Relaxed structures from a DFT study of one Au atom on free-standing monolayer 1H-MoSe2 with a vacancy of one Mo and three of its Se neighbours (cut from the upper face)

They can include metastable forms and reference structures, such as a clean host or a free molecule. Learned potentials proposed many of the starting structures, and made any amorphous part.

A slab (AuMo26Se51, net moment 1 μB), relaxed in r2SCAN+rVV10:
78
Lattice="14.8664 8.5831 0 -14.8664 8.5831 0 0 0 17" pbc="T T F"
Se 9.905 7.637 6.822
Se 13.189 7.637 6.819
Se -3.321 13.3 6.771
Se 0.025 13.325 6.759
Se 3.316 13.332 6.806
Se -3.211 1.928 6.864
Se 3.27 1.919 6.872
Se -1.597 4.731 6.887
Se 1.648 4.69 6.919
Se -8.248 4.768 6.865
Se -4.928 4.76 6.875
Se 4.965 4.752 6.893
Se -6.592 7.622 6.871
Se -3.275 7.616 6.88
Se 0.029 7.58 6.911
Se 3.314 7.601 6.892
Se 6.617 7.619 6.876
Se -9.917 7.67 6.854
Se -8.254 10.48 6.885
Se -4.947 10.464 6.858
Se -1.615 10.465 6.866
Se 1.67 10.463 6.878
Se 4.975 10.467 6.866
Se 8.287 10.484 6.864
Se -6.605 13.338 6.86
Se -13.523 7.871 7.427
Mo 11.573 8.551 8.443
Mo -1.652 14.251 8.365
Mo 1.679 14.291 8.398
Mo -4.925 2.844 8.521
Mo -9.931 5.739 8.498
Mo -6.59 5.717 8.525
Mo -3.274 5.71 8.535
Mo 6.628 5.714 8.534
Mo -11.513 8.614 8.517
Mo -8.242 8.568 8.54
Mo -4.938 8.571 8.53
Mo -1.627 8.57 8.541
Mo 4.972 8.571 8.539
Mo 8.283 8.573 8.523
Mo -6.584 11.433 8.522
Mo -3.287 11.437 8.495
Mo 3.327 11.442 8.516
Mo 6.623 11.433 8.517
Mo 0.026 11.472 8.503
Mo -4.918 14.304 8.481
Mo 1.699 2.813 8.604
Mo -1.641 2.888 8.598
Mo 0.02 5.66 8.572
Mo 3.316 5.699 8.554
Mo 1.674 8.567 8.551
Mo -9.9 11.429 8.551
Se -0.023 1.523 9.77
Au -1.159 16.347 9.936
Se 9.983 7.604 10.149
Se -3.241 13.385 10.114
Se 3.27 13.398 10.137
Se 0.018 13.507 10.119
Se -4.942 4.747 10.179
Se -1.662 4.738 10.239
Se 1.691 4.699 10.232
Se 4.988 4.756 10.2
Se -9.924 7.605 10.19
Se -6.587 7.615 10.192
Se -3.286 7.624 10.194
Se 0.02 7.608 10.206
Se 3.326 7.618 10.209
Se 6.639 7.624 10.191
Se -11.537 10.425 10.241
Se 11.588 10.406 10.179
Se -8.227 10.482 10.192
Se -4.922 10.493 10.175
Se -1.623 10.515 10.165
Se 1.664 10.514 10.176
Se 4.97 10.494 10.183
Se 8.281 10.485 10.177
Se -6.557 13.352 10.165
Se 6.595 13.355 10.157

A slab (AuMo26Se51, net moment 1 μB), relaxed in r2SCAN+rVV10:
78
Lattice="14.8664 8.5831 0 -14.8664 8.5831 0 0 0 17" pbc="T T F"
Se 0.001 13.312 6.747
Se -9.844 7.665 6.842
Se 9.845 7.665 6.841
Se -3.321 13.324 6.805
Se 3.322 13.324 6.805
Se -3.294 1.954 6.889
Se 3.295 1.954 6.889
Se -1.626 4.729 6.934
Se 1.626 4.729 6.934
Se -8.247 4.772 6.903
Se -4.95 4.773 6.923
Se 4.95 4.773 6.923
Se 8.248 4.772 6.903
Se -6.579 7.633 6.92
Se -3.287 7.619 6.929
Se 0 7.602 6.939
Se 3.288 7.619 6.929
Se 6.58 7.633 6.92
Se -8.253 10.5 6.92
Se -4.952 10.478 6.902
Se -1.642 10.474 6.904
Se 1.643 10.474 6.904
Se 4.953 10.478 6.902
Se 8.254 10.5 6.921
Au 0 1.376 7.041
Se -13.286 7.806 7.126
Se 13.286 7.806 7.124
Mo -1.646 14.299 8.351
Mo 1.647 14.299 8.352
Mo -9.938 5.754 8.513
Mo 9.939 5.754 8.513
Mo -11.451 8.589 8.478
Mo 11.452 8.588 8.477
Mo -3.298 11.461 8.537
Mo 0 11.495 8.526
Mo 3.299 11.461 8.538
Mo -1.662 2.834 8.597
Mo 1.663 2.833 8.596
Mo -4.958 2.865 8.578
Mo 4.959 2.865 8.578
Mo -6.602 5.729 8.576
Mo -3.294 5.711 8.586
Mo 0 5.684 8.595
Mo 3.295 5.711 8.586
Mo 6.603 5.729 8.575
Mo -8.239 8.579 8.573
Mo -4.938 8.588 8.582
Mo -1.643 8.585 8.584
Mo 1.644 8.584 8.584
Mo 4.938 8.588 8.582
Mo 8.24 8.579 8.573
Mo -6.59 11.447 8.562
Mo 6.591 11.447 8.562
Se 0 1.654 10.021
Se -3.22 13.439 10.125
Se 3.221 13.439 10.126
Se 0 13.58 10.102
Se -4.959 4.764 10.239
Se 4.96 4.764 10.239
Se -9.928 7.612 10.212
Se -6.595 7.633 10.239
Se -3.29 7.63 10.244
Se 0 7.619 10.244
Se 3.291 7.63 10.244
Se 6.596 7.633 10.239
Se 9.929 7.612 10.212
Se -11.566 10.407 10.225
Se 11.567 10.407 10.225
Se -8.243 10.497 10.225
Se -4.927 10.517 10.222
Se -1.635 10.54 10.202
Se 1.636 10.54 10.202
Se 4.928 10.517 10.223
Se 8.244 10.497 10.225
Se -6.564 13.371 10.197
Se 6.565 13.371 10.197
Se -1.66 4.718 10.253
Se 1.661 4.718 10.253

A slab (AuMo26Se51, net moment 1 μB), relaxed in r2SCAN+rVV10:
78
Lattice="14.8664 8.5831 0 -14.8664 8.5831 0 0 0 17" pbc="T T F"
Au 12.191 7.097 5.843
Se -3.28 13.321 7.721
Se 0.036 13.338 7.706
Se 3.349 13.324 7.742
Se -3.254 1.941 7.766
Se 3.32 1.935 7.785
Se -1.596 4.727 7.827
Se 1.664 4.712 7.84
Se -8.226 4.775 7.818
Se -4.92 4.778 7.823
Se 4.987 4.771 7.831
Se -6.558 7.635 7.826
Se -3.254 7.627 7.836
Se 3.324 7.619 7.841
Se 6.625 7.635 7.829
Se -9.857 7.669 7.78
Se 9.909 7.671 7.758
Se -8.22 10.494 7.83
Se -4.913 10.479 7.821
Se -1.599 10.479 7.828
Se 1.677 10.477 7.836
Se 4.986 10.476 7.823
Se 8.286 10.499 7.82
Se -6.581 13.354 7.806
Se 0.037 7.59 7.86
Se 13.349 7.771 7.864
Se -13.376 7.814 8.233
Mo -1.643 14.308 9.298
Mo 1.712 14.29 9.325
Mo -9.909 5.749 9.443
Mo -11.455 8.617 9.424
Mo 11.546 8.598 9.381
Mo -4.889 14.332 9.415
Mo -1.654 2.819 9.475
Mo 1.715 2.801 9.487
Mo -4.915 2.86 9.467
Mo -6.573 5.729 9.48
Mo -3.26 5.713 9.481
Mo 0.033 5.655 9.503
Mo 3.329 5.707 9.489
Mo 6.646 5.729 9.48
Mo -8.212 8.58 9.485
Mo -4.909 8.582 9.491
Mo -1.611 8.578 9.501
Mo 1.682 8.574 9.503
Mo 4.98 8.58 9.495
Mo 8.284 8.585 9.482
Mo -9.88 11.443 9.481
Mo -6.559 11.45 9.471
Mo 6.631 11.446 9.475
Mo -3.261 11.457 9.465
Mo 0.036 11.49 9.463
Mo 3.341 11.453 9.471
Se 0.003 1.327 10.366
Se 0.025 13.562 11.033
Se -1.635 4.676 11.143
Se 1.696 4.668 11.145
Se -8.259 4.787 11.113
Se -4.922 4.761 11.13
Se 4.998 4.764 11.137
Se -9.902 7.622 11.127
Se -6.567 7.629 11.147
Se 6.644 7.63 11.146
Se 9.991 7.623 11.099
Se 11.611 10.41 11.115
Se -8.213 10.5 11.133
Se -4.902 10.509 11.134
Se -1.604 10.527 11.129
Se 1.674 10.524 11.13
Se 4.979 10.503 11.141
Se 8.293 10.499 11.131
Se -6.53 13.374 11.105
Se -3.211 13.43 11.062
Se 3.285 13.415 11.083
Se -3.261 7.62 11.152
Se 0.033 7.594 11.153
Se 3.331 7.616 11.157
Se -11.542 10.427 11.153

A slab (AuMo26Se51, net moment 1 μB), relaxed in r2SCAN+rVV10:
78
Lattice="14.8664 8.5831 0 -14.8664 8.5831 0 0 0 17" pbc="T T F"
Se -13.154 7.651 6.684
Se -9.861 7.648 6.807
Se -3.304 13.342 6.838
Se -0.009 13.33 6.79
Se 3.311 13.325 6.796
Se -3.211 1.952 6.921
Se 3.217 1.965 6.919
Se -8.233 4.757 6.878
Se -4.927 4.76 6.925
Se 4.928 4.771 6.931
Se 8.247 4.772 6.908
Se -6.586 7.631 6.909
Se -3.282 7.61 6.947
Se 3.276 7.61 6.947
Se 6.589 7.63 6.921
Se 9.888 7.66 6.862
Se -8.274 10.501 6.902
Se -4.949 10.483 6.913
Se -1.648 10.48 6.927
Se 1.631 10.477 6.915
Se 4.949 10.476 6.903
Se 8.277 10.488 6.911
Se -1.595 4.705 6.967
Se 1.588 4.706 6.971
Se -0.006 7.594 6.977
Se 13.318 7.773 7.029
Au 0.384 0.231 8.385
Mo -11.56 8.516 8.402
Mo -1.646 14.323 8.417
Mo 1.662 14.344 8.363
Mo -9.931 5.739 8.481
Mo 9.936 5.745 8.53
Mo -8.274 8.58 8.542
Mo 11.522 8.574 8.493
Mo 6.605 11.444 8.55
Mo -0.002 11.492 8.55
Mo 3.29 11.474 8.534
Mo 4.938 2.85 8.568
Mo -6.603 5.72 8.56
Mo -3.284 5.697 8.603
Mo -0.002 5.68 8.647
Mo 3.279 5.699 8.61
Mo 6.597 5.723 8.577
Mo -4.951 8.582 8.582
Mo -1.651 8.589 8.609
Mo 1.643 8.591 8.604
Mo 4.944 8.585 8.581
Mo 8.26 8.577 8.57
Mo -6.609 11.441 8.559
Mo 9.926 11.432 8.576
Mo -3.3 11.47 8.56
Mo -1.614 2.844 8.667
Mo 1.595 2.864 8.681
Se 3.237 13.466 10.125
Se 0.028 13.564 10.118
Se 4.954 4.744 10.241
Se -4.968 4.75 10.234
Se -10.003 7.608 10.152
Se -6.632 7.628 10.218
Se 6.606 7.632 10.234
Se 9.949 7.615 10.21
Se -11.581 10.362 10.193
Se 11.574 10.39 10.235
Se -8.267 10.479 10.214
Se -4.948 10.511 10.223
Se -1.642 10.546 10.229
Se 4.933 10.526 10.21
Se 8.251 10.492 10.221
Se 1.644 10.55 10.22
Se -6.58 13.361 10.202
Se -3.236 13.44 10.166
Se 6.566 13.37 10.179
Se -0.017 1.736 10.274
Se -1.674 4.721 10.302
Se 1.667 4.738 10.316
Se -3.311 7.627 10.253
Se -0.003 7.636 10.274
Se 3.301 7.635 10.253

A slab (AuMo26Se51, net moment 1 μB), relaxed in r2SCAN+rVV10:
78
Lattice="14.8664 8.5831 0 -14.8664 8.5831 0 0 0 17" pbc="T T F"
Se 13.156 7.665 6.697
Se -9.885 7.653 6.829
Se 9.859 7.651 6.793
Se -3.333 13.318 6.766
Se 0.012 13.342 6.756
Se 3.347 13.321 6.78
Se -3.202 1.963 6.905
Se 3.203 1.952 6.909
Se 1.591 4.716 6.948
Se -8.228 4.765 6.882
Se -4.92 4.768 6.915
Se 4.924 4.761 6.905
Se 8.229 4.757 6.864
Se -6.589 7.628 6.9
Se -3.277 7.609 6.929
Se 3.284 7.613 6.925
Se 6.59 7.629 6.894
Se -13.287 7.732 6.927
Se -8.283 10.489 6.89
Se -4.952 10.473 6.883
Se -1.631 10.479 6.892
Se 1.653 10.481 6.892
Se 4.963 10.477 6.889
Se 8.286 10.497 6.888
Se -1.586 4.705 6.963
Se 0.003 7.599 6.958
Au -0.265 0.318 8.268
Mo -1.699 14.33 8.332
Mo -11.539 8.541 8.45
Mo 11.54 8.511 8.399
Mo 1.711 14.306 8.358
Mo -9.924 5.736 8.496
Mo 6.598 5.717 8.545
Mo 9.928 5.738 8.469
Mo -8.268 8.573 8.544
Mo 8.277 8.577 8.532
Mo -6.608 11.439 8.53
Mo 6.617 11.438 8.538
Mo -3.294 11.477 8.513
Mo 0.012 11.501 8.512
Mo 3.305 11.471 8.524
Mo -4.931 2.849 8.555
Mo 4.935 2.85 8.555
Mo -6.59 5.721 8.556
Mo -3.278 5.703 8.594
Mo 0.004 5.689 8.632
Mo 3.283 5.703 8.583
Mo -4.945 8.585 8.562
Mo -1.646 8.596 8.585
Mo 1.652 8.598 8.583
Mo 4.953 8.582 8.562
Mo -1.596 2.863 8.675
Mo 1.615 2.865 8.652
Se 3.254 13.441 10.144
Se -3.248 13.453 10.114
Se -0.021 13.596 10.064
Se 0.023 1.755 10.238
Se -4.953 4.745 10.225
Se 4.961 4.748 10.217
Se -9.966 7.602 10.178
Se -6.613 7.632 10.211
Se -3.302 7.64 10.236
Se 3.309 7.634 10.231
Se 6.627 7.627 10.202
Se 9.991 7.599 10.152
Se -11.576 10.368 10.206
Se 11.58 10.357 10.184
Se -8.259 10.487 10.197
Se -4.935 10.524 10.19
Se 4.948 10.514 10.197
Se 8.27 10.48 10.199
Se -1.634 10.564 10.19
Se 1.645 10.559 10.199
Se -6.573 13.363 10.163
Se 6.586 13.36 10.178
Se -1.666 4.749 10.303
Se 1.678 4.737 10.29
Se 0.004 7.65 10.254

A slab (AuMo26Se51, net moment 1 μB), relaxed in r2SCAN+rVV10:
78
Lattice="14.8664 8.5831 0 -14.8664 8.5831 0 0 0 17" pbc="T T F"
Se -13.188 7.664 6.821
Se -9.903 7.664 6.822
Se 3.324 13.326 6.771
Se -3.313 13.358 6.806
Se -0.022 13.35 6.758
Se -3.267 1.946 6.872
Se 3.213 1.955 6.865
Se -1.645 4.717 6.92
Se -8.258 4.781 6.859
Se -4.961 4.779 6.893
Se 1.6 4.757 6.888
Se 4.931 4.786 6.875
Se 8.251 4.794 6.865
Se -6.614 7.645 6.876
Se -3.311 7.628 6.893
Se -0.025 7.606 6.912
Se 3.278 7.643 6.881
Se 6.596 7.649 6.871
Se 9.92 7.697 6.854
Se -8.284 10.51 6.864
Se -4.972 10.494 6.866
Se -1.667 10.489 6.879
Se 1.618 10.492 6.866
Se 4.95 10.491 6.859
Se 8.258 10.506 6.885
Se 13.523 7.896 7.42
Mo -11.572 8.578 8.443
Mo -1.676 14.317 8.397
Mo 1.654 14.277 8.364
Mo 4.928 2.871 8.521
Mo -9.945 5.747 8.481
Mo -6.624 5.741 8.534
Mo 3.278 5.736 8.536
Mo 6.593 5.743 8.525
Mo 9.934 5.766 8.498
Mo -8.28 8.599 8.522
Mo -4.969 8.597 8.54
Mo 1.63 8.597 8.542
Mo 4.941 8.598 8.531
Mo 8.246 8.594 8.541
Mo 11.516 8.641 8.516
Mo -6.62 11.46 8.517
Mo -3.324 11.469 8.516
Mo -0.023 11.499 8.504
Mo 3.29 11.464 8.496
Mo 6.588 11.46 8.522
Mo -1.696 2.84 8.605
Mo -4.963 2.872 8.551
Mo 1.643 2.915 8.599
Mo -3.312 5.726 8.555
Mo -0.016 5.687 8.574
Mo -1.671 8.593 8.552
Se 0.026 1.546 9.767
Au 1.16 16.372 9.936
Se -9.98 7.631 10.149
Se -3.267 13.425 10.137
Se 3.244 13.413 10.114
Se -0.015 13.533 10.119
Se -1.688 4.725 10.233
Se -8.306 4.796 10.165
Se -4.984 4.782 10.201
Se 1.666 4.764 10.24
Se 4.945 4.774 10.18
Se 8.275 4.798 10.158
Se -3.323 7.644 10.209
Se -0.017 7.635 10.207
Se 6.591 7.642 10.192
Se 9.928 7.632 10.19
Se -6.637 7.65 10.19
Se 3.29 7.651 10.194
Se -11.585 10.433 10.179
Se -8.278 10.511 10.177
Se -4.967 10.521 10.183
Se -1.661 10.541 10.177
Se 1.626 10.542 10.166
Se 4.925 10.52 10.176
Se 8.23 10.509 10.192
Se 11.54 10.451 10.241

A slab (AuMo26Se51, net moment 1 μB), relaxed in r2SCAN+rVV10:
78
Lattice="14.8664 8.5831 0 -14.8664 8.5831 0 0 0 17" pbc="T T F"
Au -12.194 7.131 5.84
Se 3.284 13.349 7.723
Se -3.345 13.35 7.746
Se -0.033 13.365 7.71
Se -3.316 1.962 7.789
Se 3.256 1.967 7.77
Se -1.661 4.738 7.843
Se -8.283 4.797 7.809
Se -4.984 4.797 7.834
Se 1.599 4.753 7.831
Se 4.923 4.804 7.826
Se 8.23 4.802 7.821
Se -3.32 7.646 7.844
Se -9.907 7.698 7.762
Se -6.622 7.662 7.831
Se 3.257 7.653 7.839
Se 6.561 7.661 7.829
Se 9.861 7.695 7.783
Se -8.283 10.525 7.823
Se -4.983 10.503 7.825
Se -1.674 10.503 7.839
Se 1.603 10.506 7.831
Se 4.916 10.506 7.823
Se 8.224 10.521 7.833
Se -0.034 7.617 7.863
Se -13.346 7.797 7.868
Se 13.381 7.842 8.24
Mo -1.709 14.317 9.329
Mo 1.647 14.334 9.302
Mo -9.974 5.775 9.418
Mo 9.912 5.775 9.447
Mo -11.543 8.624 9.386
Mo 11.459 8.644 9.429
Mo -1.712 2.828 9.492
Mo 1.658 2.845 9.479
Mo -4.983 2.886 9.485
Mo 4.919 2.886 9.471
Mo -3.326 5.734 9.492
Mo -0.03 5.683 9.507
Mo 3.263 5.74 9.484
Mo -6.643 5.755 9.483
Mo 6.576 5.755 9.482
Mo -8.281 8.611 9.485
Mo -4.976 8.607 9.498
Mo -1.679 8.601 9.506
Mo 1.614 8.605 9.503
Mo 4.912 8.609 9.493
Mo 8.215 8.606 9.488
Mo -6.628 11.472 9.478
Mo -3.338 11.479 9.474
Mo -0.033 11.517 9.466
Mo 3.265 11.484 9.467
Mo 6.562 11.476 9.474
Se -0.001 1.357 10.376
Se -0.022 13.588 11.037
Se -1.693 4.695 11.148
Se 1.638 4.702 11.146
Se -8.333 4.817 11.108
Se -4.995 4.79 11.14
Se 4.926 4.787 11.133
Se 8.261 4.813 11.116
Se -9.987 7.649 11.102
Se 9.904 7.648 11.131
Se -6.641 7.656 11.149
Se 6.57 7.656 11.149
Se -11.607 10.437 11.119
Se -8.29 10.526 11.134
Se -4.976 10.529 11.144
Se 4.906 10.535 11.137
Se 8.216 10.526 11.136
Se -1.671 10.551 11.133
Se 1.607 10.553 11.132
Se -3.283 13.441 11.087
Se 3.215 13.456 11.066
Se -3.327 7.643 11.16
Se -0.03 7.621 11.156
Se 3.264 7.646 11.155
Se 11.545 10.454 11.157
